Relaxed crystal structures

Mo2Al3Si (C2), relaxed in r2SCAN:
{"group": "C2", "cell": {"a": 4.855, "b": 8.238, "c": 4.962, "beta": 117.72}, "sites": [["Mo", "2a", 0, 0, 0], ["Mo", "2b", 0, 0.7728, 0.5], ["Si", "2a", 0, 0.332, 0], ["Al", "2a", 0, 0.6624, 0], ["Al", "2b", 0, 0.1084, 0.5], ["Al", "2b", 0, 0.4385, 0.5]]}

TiNb2Al3 (P4/mmm), relaxed in r2SCAN:
{"group": "P4/mmm", "cell": {"a": 2.825, "c": 12.386}, "sites": [["Ti", "1a", 0, 0, 0], ["Nb", "2g", 0, 0, 0.3309], ["Al", "1d", 0.5, 0.5, 0.5], ["Al", "2h", 0.5, 0.5, 0.1629]]}

Mo2Al3Si (P3112), relaxed in r2SCAN:
{"group": "P3_112", "cell": {"a": 4.789, "c": 13.261}, "sites": [["Mo", "3a", 0.4815, 0.5185, "1/3"], ["Mo", "3b", 0.4756, 0.5244, "5/6"], ["Si", "3a", 0.1503, 0.8497, "1/3"], ["Al", "3a", 0.8155, 0.1845, "1/3"], ["Al", "3b", 0.1405, 0.8595, "5/6"], ["Al", "3b", 0.8106, 0.1894, "5/6"]]}

Zr2MoAl3 (R-3m), relaxed in r2SCAN:
{"group": "R-3m", "cell": {"a": 5.321, "c": 13.128}, "sites": [["Zr", "6c", 0, 0, 0.3718], ["Mo", "3a", 0, 0, 0], ["Al", "9d", 0.5, 0, 0.5]]}

Nb2MnAl3 (P63/mmc), relaxed in r2SCAN:
{"group": "P6_3/mmc", "cell": {"a": 5.128, "c": 8.188}, "sites": [["Nb", "4f", "1/3", "2/3", 0.0622], ["Mn", "2a", 0, 0, 0], ["Al", "6h", 0.8311, 0.6622, 0.25]]}

Zr2MoAl3 (Cmcm), relaxed in r2SCAN:
{"group": "Cmcm", "cell": {"a": 5.329, "b": 9.282, "c": 8.685}, "sites": [["Zr", "8f", 0, 0.3292, 0.0653], ["Mo", "4c", 0, 0.8334, 0.25], ["Al", "4a", 0, 0, 0], ["Al", "8g", 0.2582, 0.0865, 0.25]]}

Zr2MoAl3 (Cmcm), relaxed in r2SCAN:
{"group": "Cmcm", "cell": {"a": 5.326, "b": 9.275, "c": 17.384}, "sites": [["Zr", "8f", 0, 0.0047, 0.0921], ["Zr", "8f", 0, 0.3386, 0.8433], ["Mo", "4b", 0, 0.5, 0], ["Mo", "4c", 0, 0.1659, 0.25], ["Al", "8f", 0, 0.3329, 0.1257], ["Al", "8d", 0.25, 0.25, 0], ["Al", "8g", 0.2582, 0.4192, 0.25]]}

Zr2MoAl3 (P4/mmm), relaxed in r2SCAN:
{"group": "P4/mmm", "cell": {"a": 2.986, "c": 12.004}, "sites": [["Mo", "1a", 0, 0, 0], ["Zr", "2g", 0, 0, 0.324], ["Al", "1d", 0.5, 0.5, 0.5], ["Al", "2h", 0.5, 0.5, 0.1463]]}
